Relaxed structures from a DFT study of the reaction In(CH3)3(g) → In(CH3)2* + CH3* (dissociative adsorption; In(CH3)2 goes to the N rest atom and CH3 to the Al adatom) at an adatom and the nearest rest atom (bare Al and bare N) on clean AlN(000-1)-2×2 with Al adatoms

They can include metastable forms and reference structures, such as a clean host or a free molecule. Learned potentials proposed many of the starting structures, and made any amorphous part.

A slab (Al51H18N51), relaxed in r2SCAN+rVV10 with the first 45 atoms held:
120
Lattice="10.7519 0 0 -5.3759 9.3114 0 0 0 30" pbc="T T F"
H 0.842 0.057 6
H 2.317 0.795 6
H 7.594 2.252 6
H 6.218 3.161 6
H 7.692 3.899 6
H 2.218 5.356 6
H 0.842 6.265 6
H 2.317 7.003 6
H -3.158 8.459 6
N 1.792 0 6.337
N 7.168 3.104 6.337
N 1.792 6.208 6.337
H 7.168 0 6.707
H -0.896 1.552 6.707
H 4.48 1.552 6.707
H 1.792 3.104 6.707
H -0.896 4.656 6.707
H 4.48 4.656 6.707
H -3.584 6.208 6.707
H -0.896 7.76 6.707
H 4.48 7.76 6.707
Al 1.792 0 8.287
Al 7.168 0 8.287
Al -0.896 1.552 8.287
Al 4.48 1.552 8.287
Al 1.792 3.104 8.287
Al 7.168 3.104 8.287
Al -0.896 4.656 8.287
Al 4.48 4.656 8.287
Al -3.584 6.208 8.287
Al 1.792 6.208 8.287
Al -0.896 7.76 8.287
Al 4.48 7.76 8.287
N 3.584 0 8.875
N 8.96 0 8.875
N 0.896 1.552 8.875
N 6.272 1.552 8.875
N -1.792 3.104 8.875
N 3.584 3.104 8.875
N 0.896 4.656 8.875
N 6.272 4.656 8.875
N -1.792 6.208 8.875
N 3.584 6.208 8.875
N -4.48 7.76 8.875
N 0.896 7.76 8.875
Al 8.959 0.001 10.757
Al 0.897 1.55 10.751
Al 6.274 1.554 10.767
Al 3.583 3.105 10.757
Al 8.957 3.102 10.766
Al 0.898 4.657 10.766
Al 6.273 4.654 10.751
Al -1.792 6.208 10.757
Al 3.582 6.206 10.766
Al -4.478 7.761 10.766
Al 0.897 7.758 10.751
Al -1.794 9.31 10.766
N 1.786 0.011 11.385
N -0.883 1.553 11.381
N 4.481 1.551 11.355
N 1.785 3.093 11.381
N 7.162 3.115 11.385
N -0.895 4.654 11.354
N 4.493 4.657 11.381
N 1.786 6.218 11.385
N 7.161 6.196 11.381
N -0.883 7.76 11.381
N 4.481 7.758 11.355
N 1.785 9.3 11.381
Al 4.48 1.552 13.225
Al -0.896 4.655 13.226
Al 4.48 7.759 13.225
Al 1.784 0.014 13.271
Al -0.88 1.552 13.267
Al 1.784 3.089 13.267
Al 7.16 3.118 13.271
Al 4.496 4.656 13.267
Al 1.784 6.221 13.27
Al 7.16 6.193 13.268
Al -0.879 7.759 13.267
Al 1.784 9.297 13.268
N 8.957 0.004 13.815
N 6.277 1.552 13.816
N 3.581 3.108 13.815
N 8.958 3.099 13.816
N 0.901 4.655 13.816
N -1.795 6.212 13.815
N 3.582 6.203 13.816
N -4.475 7.759 13.816
N -1.794 9.307 13.816
N 0.896 1.552 14.024
N 6.272 4.656 14.023
N 0.896 7.76 14.023
Al 3.64 0.096 15.671
Al 6.161 1.552 15.671
Al 3.64 3.007 15.671
Al -1.736 3.2 15.672
Al 0.785 4.655 15.672
Al -1.737 6.111 15.671
Al 3.64 6.304 15.672
Al 6.16 7.759 15.671
Al 3.639 9.215 15.67
Al 0.896 1.552 16.012
Al 6.272 4.656 16.011
Al 0.896 7.759 16.011
N 4.48 1.552 16.244
N -0.896 4.656 16.243
N 4.479 7.76 16.244
N 7.23 0.107 16.428
N 9.732 1.552 16.428
N 7.23 2.996 16.428
N 1.854 3.211 16.428
N 4.356 4.656 16.428
N 1.854 6.1 16.428
N -3.522 6.314 16.428
N -1.02 7.759 16.428
N -3.522 9.203 16.428
Al 8.064 1.552 17.242
Al 2.688 4.656 17.242
Al -2.688 7.758 17.242

A slab (Al51C3H27InN51), relaxed in r2SCAN+rVV10 with the first 45 atoms held:
133
Lattice="10.7519 0 0 -5.3759 9.3114 0 0 0 30" pbc="T T F"
H 0.842 0.057 6
H 2.317 0.795 6
H 7.594 2.252 6
H 6.218 3.161 6
H 7.692 3.899 6
H 2.218 5.356 6
H 0.842 6.265 6
H 2.317 7.003 6
H -3.158 8.459 6
N 1.792 0 6.337
N 7.168 3.104 6.337
N 1.792 6.208 6.337
H 7.168 0 6.707
H -0.896 1.552 6.707
H 4.48 1.552 6.707
H 1.792 3.104 6.707
H -0.896 4.656 6.707
H 4.48 4.656 6.707
H -3.584 6.208 6.707
H -0.896 7.76 6.707
H 4.48 7.76 6.707
Al 1.792 0 8.287
Al 7.168 0 8.287
Al -0.896 1.552 8.287
Al 4.48 1.552 8.287
Al 1.792 3.104 8.287
Al 7.168 3.104 8.287
Al -0.896 4.656 8.287
Al 4.48 4.656 8.287
Al -3.584 6.208 8.287
Al 1.792 6.208 8.287
Al -0.896 7.76 8.287
Al 4.48 7.76 8.287
N 3.584 0 8.875
N 8.96 0 8.875
N 0.896 1.552 8.875
N 6.272 1.552 8.875
N -1.792 3.104 8.875
N 3.584 3.104 8.875
N 0.896 4.656 8.875
N 6.272 4.656 8.875
N -1.792 6.208 8.875
N 3.584 6.208 8.875
N -4.48 7.76 8.875
N 0.896 7.76 8.875
Al 6.273 4.654 10.748
Al 3.584 -0.001 10.768
Al 8.958 0.003 10.762
Al 0.896 1.551 10.753
Al 6.274 1.551 10.764
Al 3.583 3.101 10.757
Al 8.959 3.102 10.764
Al 0.896 4.656 10.768
Al -1.789 6.207 10.756
Al 3.579 6.208 10.763
Al -4.478 7.764 10.763
Al 0.896 7.759 10.753
N 4.481 7.758 11.349
N 1.788 0.013 11.385
N 4.486 1.55 11.363
N -0.883 1.557 11.387
N 1.785 3.093 11.383
N 7.163 3.111 11.382
N -0.897 4.65 11.364
N 4.49 4.656 11.37
N 1.783 6.217 11.384
N 7.162 6.199 11.37
N -0.884 7.76 11.383
N 1.781 9.303 11.387
Al 4.494 1.55 13.238
Al -0.901 4.643 13.239
Al 4.481 4.656 13.247
Al 7.167 6.206 13.247
Al 4.479 7.762 13.219
Al 1.789 0.019 13.271
Al -0.882 1.555 13.279
Al 1.782 3.086 13.27
Al 7.166 3.108 13.261
Al 1.777 6.22 13.27
Al -0.876 7.759 13.271
Al 1.782 9.301 13.279
N 8.959 0.002 13.8
N 3.584 3.105 13.81
N 0.898 4.651 13.827
N -1.794 6.208 13.813
N 3.578 6.203 13.807
N -4.473 7.761 13.809
N -1.789 9.308 13.826
N 6.286 1.563 13.857
N 8.943 3.096 13.857
N 0.899 1.551 14.025
N 6.27 4.66 13.969
N 0.895 7.756 14.025
Al 3.65 0.093 15.685
Al 6.199 1.535 15.733
Al 3.644 2.998 15.66
Al -1.741 3.158 15.734
Al 0.785 4.645 15.686
Al -1.73 6.101 15.663
Al 3.629 6.314 15.662
Al 6.156 7.773 15.663
Al 3.627 9.237 15.654
Al 6.242 4.704 15.872
Al 0.882 1.545 16.018
Al 0.911 7.767 16.018
N 4.473 7.77 16.227
N 4.494 1.553 16.262
N -0.902 4.643 16.261
N 7.245 0.099 16.429
N 9.731 1.534 16.43
N 1.867 3.204 16.432
N 4.37 4.662 16.395
N 1.86 6.09 16.438
N -3.535 6.304 16.405
N -1.02 7.746 16.432
N -3.517 9.195 16.436
N 7.205 3.039 16.55
Al 2.709 4.645 17.244
Al -2.689 7.74 17.242
Al 8.146 1.406 17.467
H 4.363 2.618 18.63
H -1.691 5.226 18.64
In 6.795 3.777 18.653
C 8.104 1.471 19.446
C 4.814 3.28 19.373
C -2.472 5.155 19.401
H 4.271 4.229 19.458
H 8.582 0.491 19.606
H -2.972 6.117 19.56
H 7.152 1.398 19.978
H 8.751 2.189 19.954
H 4.82 2.805 20.355
H -2.046 4.835 20.353

A slab (Al51C3H27InN51), relaxed in r2SCAN+rVV10 with the first 45 atoms held:
133
Lattice="10.7519 0 0 -5.3759 9.3114 0 0 0 30" pbc="T T F"
H 0.842 0.057 6
H 2.317 0.795 6
H 7.594 2.252 6
H 6.218 3.161 6
H 7.692 3.899 6
H 2.218 5.356 6
H 0.842 6.265 6
H 2.317 7.003 6
H -3.158 8.459 6
N 1.792 0 6.337
N 7.168 3.104 6.337
N 1.792 6.208 6.337
H 7.168 0 6.707
H -0.896 1.552 6.707
H 4.48 1.552 6.707
H 1.792 3.104 6.707
H -0.896 4.656 6.707
H 4.48 4.656 6.707
H -3.584 6.208 6.707
H -0.896 7.76 6.707
H 4.48 7.76 6.707
Al 1.792 0 8.287
Al 7.168 0 8.287
Al -0.896 1.552 8.287
Al 4.48 1.552 8.287
Al 1.792 3.104 8.287
Al 7.168 3.104 8.287
Al -0.896 4.656 8.287
Al 4.48 4.656 8.287
Al -3.584 6.208 8.287
Al 1.792 6.208 8.287
Al -0.896 7.76 8.287
Al 4.48 7.76 8.287
N 3.584 0 8.875
N 8.96 0 8.875
N 0.896 1.552 8.875
N 6.272 1.552 8.875
N -1.792 3.104 8.875
N 3.584 3.104 8.875
N 0.896 4.656 8.875
N 6.272 4.656 8.875
N -1.792 6.208 8.875
N 3.584 6.208 8.875
N -4.48 7.76 8.875
N 0.896 7.76 8.875
Al 8.961 0 10.759
Al 0.898 1.552 10.752
Al 6.279 1.553 10.757
Al -1.793 3.104 10.768
Al 3.58 3.11 10.751
Al 0.898 4.658 10.772
Al 6.272 4.654 10.752
Al -1.793 6.207 10.759
Al 3.581 6.207 10.772
Al -4.479 7.76 10.768
Al 0.898 7.757 10.752
Al -1.797 9.306 10.757
N 4.481 1.55 11.332
N 1.79 0.01 11.385
N -0.883 1.553 11.381
N 1.788 3.092 11.385
N 7.16 3.111 11.385
N -0.897 4.655 11.361
N 4.492 4.653 11.384
N 1.785 6.22 11.388
N 7.161 6.196 11.381
N -0.885 7.764 11.382
N 4.481 7.759 11.361
N 1.782 9.304 11.382
Al 4.475 1.56 13.179
Al -0.887 4.656 13.24
Al 4.475 7.751 13.24
Al 1.776 0.019 13.268
Al -0.883 1.549 13.268
Al 1.78 3.088 13.275
Al 7.159 3.128 13.268
Al 4.5 4.658 13.275
Al 1.788 6.215 13.282
Al 7.163 6.195 13.269
Al -0.871 7.76 13.266
Al 1.779 9.29 13.265
N 3.594 0.022 13.821
N 8.948 0.006 13.817
N 6.248 1.554 13.821
N 3.596 3.084 13.824
N 8.951 3.096 13.819
N 0.905 4.65 13.82
N -1.791 6.221 13.818
N 3.585 6.197 13.82
N -4.469 7.763 13.819
N 0.891 1.545 14.016
N 6.279 4.657 14.018
N 0.893 7.765 14.019
Al 3.607 0.054 15.648
Al 6.213 1.558 15.648
Al 3.578 3.115 15.67
Al -1.729 3.206 15.675
Al 0.838 4.654 15.701
Al -1.726 6.109 15.674
Al 3.615 6.257 15.703
Al 6.153 7.756 15.675
Al 3.637 9.205 15.673
Al 0.899 1.582 16.01
Al 6.243 4.668 16.015
Al 0.92 7.717 16.016
N -0.877 4.657 16.23
N 4.47 7.743 16.229
N 4.47 1.569 16.32
N 7.214 0.118 16.435
N 9.731 1.548 16.427
N 7.221 2.991 16.436
N 1.86 3.202 16.42
N 4.358 4.646 16.428
N 1.857 6.096 16.418
N -3.518 6.314 16.428
N -1.021 7.778 16.435
N -3.513 9.209 16.436
Al 8.081 1.552 17.255
Al -2.695 7.744 17.257
Al 2.67 4.681 17.515
C 4.469 1.573 17.813
H 4.985 0.693 18.212
H 3.446 1.576 18.203
H 4.964 2.467 18.202
In 2.503 4.397 20.147
H 4.623 2.745 20.883
H 3.107 1.859 21.015
H 0.11 5.272 21.143
C 3.587 2.821 21.219
H 1.281 6.569 21.341
C 1.136 5.492 21.45
H 3.576 2.98 22.298
H 1.251 5.222 22.5

A slab (Al51C3H27InN51), relaxed in r2SCAN+rVV10 with the first 45 atoms held:
133
Lattice="10.7519 0 0 -5.3759 9.3114 0 0 0 30" pbc="T T F"
H 0.842 0.057 6
H 2.317 0.795 6
H 7.594 2.252 6
H 6.218 3.161 6
H 7.692 3.899 6
H 2.218 5.356 6
H 0.842 6.265 6
H 2.317 7.003 6
H -3.158 8.459 6
N 1.792 0 6.337
N 7.168 3.104 6.337
N 1.792 6.208 6.337
H 7.168 0 6.707
H -0.896 1.552 6.707
H 4.48 1.552 6.707
H 1.792 3.104 6.707
H -0.896 4.656 6.707
H 4.48 4.656 6.707
H -3.584 6.208 6.707
H -0.896 7.76 6.707
H 4.48 7.76 6.707
Al 1.792 0 8.287
Al 7.168 0 8.287
Al -0.896 1.552 8.287
Al 4.48 1.552 8.287
Al 1.792 3.104 8.287
Al 7.168 3.104 8.287
Al -0.896 4.656 8.287
Al 4.48 4.656 8.287
Al -3.584 6.208 8.287
Al 1.792 6.208 8.287
Al -0.896 7.76 8.287
Al 4.48 7.76 8.287
N 3.584 0 8.875
N 8.96 0 8.875
N 0.896 1.552 8.875
N 6.272 1.552 8.875
N -1.792 3.104 8.875
N 3.584 3.104 8.875
N 0.896 4.656 8.875
N 6.272 4.656 8.875
N -1.792 6.208 8.875
N 3.584 6.208 8.875
N -4.48 7.76 8.875
N 0.896 7.76 8.875
Al 8.961 0 10.759
Al 0.898 1.551 10.752
Al 6.279 1.553 10.757
Al -1.792 3.103 10.768
Al 3.581 3.11 10.751
Al 0.898 4.658 10.772
Al 6.272 4.654 10.752
Al -1.792 6.206 10.759
Al 3.581 6.207 10.772
Al -4.479 7.76 10.768
Al 0.898 7.757 10.752
Al -1.796 9.306 10.757
N 4.481 1.55 11.332
N 1.79 0.01 11.385
N -0.883 1.552 11.381
N 1.789 3.091 11.385
N 7.16 3.111 11.385
N -0.896 4.654 11.362
N 4.493 4.653 11.385
N 1.785 6.22 11.388
N 7.161 6.196 11.381
N -0.885 7.764 11.382
N 4.481 7.759 11.361
N 1.783 9.304 11.382
Al 4.475 1.56 13.18
Al -0.887 4.656 13.24
Al 4.476 7.751 13.24
Al 1.776 0.019 13.268
Al -0.882 1.549 13.268
Al 1.78 3.087 13.275
Al 7.16 3.127 13.268
Al 4.5 4.658 13.275
Al 1.788 6.215 13.283
Al 7.164 6.195 13.269
Al -0.871 7.76 13.266
Al 1.779 9.29 13.266
N 3.594 0.021 13.821
N 8.948 0.006 13.817
N 6.248 1.554 13.821
N 3.596 3.083 13.825
N 8.952 3.095 13.819
N 0.905 4.65 13.82
N -1.791 6.221 13.818
N 3.585 6.196 13.82
N -4.468 7.762 13.819
N 0.891 1.546 14.017
N 6.28 4.657 14.018
N 0.893 7.765 14.019
Al 3.608 0.054 15.648
Al 6.213 1.558 15.648
Al 3.578 3.114 15.672
Al -1.728 3.205 15.675
Al 0.838 4.653 15.702
Al -1.726 6.108 15.674
Al 3.615 6.257 15.703
Al 6.153 7.755 15.675
Al 3.637 9.204 15.673
Al 0.9 1.583 16.012
Al 6.244 4.667 16.013
Al 0.92 7.717 16.016
N -0.876 4.656 16.229
N 4.47 7.743 16.23
N 4.47 1.569 16.32
N 7.215 0.117 16.434
N 9.731 1.548 16.427
N 7.222 2.99 16.436
N 1.861 3.203 16.425
N 4.359 4.646 16.426
N 1.857 6.095 16.418
N -3.517 6.314 16.428
N -1.02 7.778 16.435
N -3.512 9.208 16.436
Al 8.082 1.551 17.254
Al -2.695 7.744 17.256
Al 2.671 4.682 17.516
C 4.469 1.573 17.814
H 4.969 0.683 18.212
H 3.448 1.596 18.205
H 4.982 2.458 18.203
In 2.707 4.539 20.167
H 4.67 2.705 20.875
H 3.096 1.929 21.004
C 3.642 2.853 21.215
H 1.824 6.956 21.236
C 1.828 5.928 21.601
H 0.789 5.637 21.781
H 3.65 3.008 22.294
H 2.354 5.887 22.556

A slab (Al51C3H27InN51), relaxed in r2SCAN+rVV10 with the first 45 atoms held:
133
Lattice="10.7519 0 0 -5.3759 9.3114 0 0 0 30" pbc="T T F"
H 0.842 0.057 6
H 2.317 0.795 6
H 7.594 2.252 6
H 6.218 3.161 6
H 7.692 3.899 6
H 2.218 5.356 6
H 0.842 6.265 6
H 2.317 7.003 6
H -3.158 8.459 6
N 1.792 0 6.337
N 7.168 3.104 6.337
N 1.792 6.208 6.337
H 7.168 0 6.707
H -0.896 1.552 6.707
H 4.48 1.552 6.707
H 1.792 3.104 6.707
H -0.896 4.656 6.707
H 4.48 4.656 6.707
H -3.584 6.208 6.707
H -0.896 7.76 6.707
H 4.48 7.76 6.707
Al 1.792 0 8.287
Al 7.168 0 8.287
Al -0.896 1.552 8.287
Al 4.48 1.552 8.287
Al 1.792 3.104 8.287
Al 7.168 3.104 8.287
Al -0.896 4.656 8.287
Al 4.48 4.656 8.287
Al -3.584 6.208 8.287
Al 1.792 6.208 8.287
Al -0.896 7.76 8.287
Al 4.48 7.76 8.287
N 3.584 0 8.875
N 8.96 0 8.875
N 0.896 1.552 8.875
N 6.272 1.552 8.875
N -1.792 3.104 8.875
N 3.584 3.104 8.875
N 0.896 4.656 8.875
N 6.272 4.656 8.875
N -1.792 6.208 8.875
N 3.584 6.208 8.875
N -4.48 7.76 8.875
N 0.896 7.76 8.875
Al 8.961 0 10.759
Al 0.898 1.551 10.752
Al 6.279 1.553 10.757
Al -1.792 3.103 10.768
Al 3.581 3.11 10.751
Al 0.898 4.658 10.772
Al 6.272 4.654 10.752
Al -1.792 6.206 10.759
Al 3.581 6.207 10.772
Al -4.479 7.76 10.768
Al 0.898 7.756 10.752
Al -1.796 9.306 10.757
N 4.481 1.55 11.332
N 1.79 0.01 11.385
N -0.882 1.552 11.381
N 1.789 3.092 11.384
N 7.16 3.111 11.385
N -0.896 4.654 11.362
N 4.493 4.652 11.385
N 1.785 6.22 11.388
N 7.161 6.196 11.381
N -0.885 7.764 11.382
N 4.481 7.759 11.361
N 1.783 9.304 11.382
Al 4.475 1.56 13.179
Al -0.886 4.655 13.241
Al 4.476 7.751 13.239
Al 1.776 0.019 13.268
Al -0.882 1.549 13.268
Al 1.78 3.087 13.275
Al 7.16 3.127 13.268
Al 4.501 4.658 13.275
Al 1.788 6.215 13.282
Al 7.164 6.194 13.268
Al -0.87 7.76 13.265
Al 1.78 9.29 13.266
N 3.595 0.021 13.821
N 8.948 0.006 13.817
N 6.248 1.554 13.82
N 3.596 3.083 13.824
N 8.952 3.095 13.818
N 0.906 4.65 13.82
N -1.791 6.221 13.817
N 3.585 6.197 13.819
N -4.468 7.762 13.819
N 0.892 1.546 14.017
N 6.28 4.656 14.017
N 0.893 7.765 14.019
Al 3.608 0.054 15.648
Al 6.214 1.558 15.647
Al 3.579 3.115 15.671
Al -1.728 3.205 15.674
Al 0.838 4.654 15.702
Al -1.726 6.109 15.672
Al 3.616 6.256 15.701
Al 6.153 7.755 15.675
Al 3.637 9.204 15.673
Al 0.9 1.582 16.012
Al 6.244 4.667 16.013
Al 0.921 7.717 16.015
N -0.877 4.656 16.226
N 4.47 7.743 16.23
N 4.471 1.569 16.32
N 7.215 0.117 16.434
N 9.732 1.547 16.426
N 7.222 2.99 16.434
N 1.862 3.203 16.425
N 4.359 4.646 16.423
N 1.858 6.096 16.419
N -3.518 6.314 16.427
N -1.02 7.778 16.434
N -3.512 9.208 16.436
Al 8.082 1.551 17.254
Al -2.694 7.742 17.256
Al 2.673 4.683 17.515
C 4.47 1.573 17.813
H 4.994 0.696 18.21
H 3.447 1.566 18.202
H 4.958 2.47 18.205
In 2.749 4.541 20.166
H 4.12 2.218 20.853
H 5.213 3.593 20.974
C 4.198 3.253 21.196
H 0.906 6.359 21.231
C 1.493 5.539 21.643
H 0.805 4.802 22.064
H 4.057 3.273 22.277
H 2.108 5.915 22.463
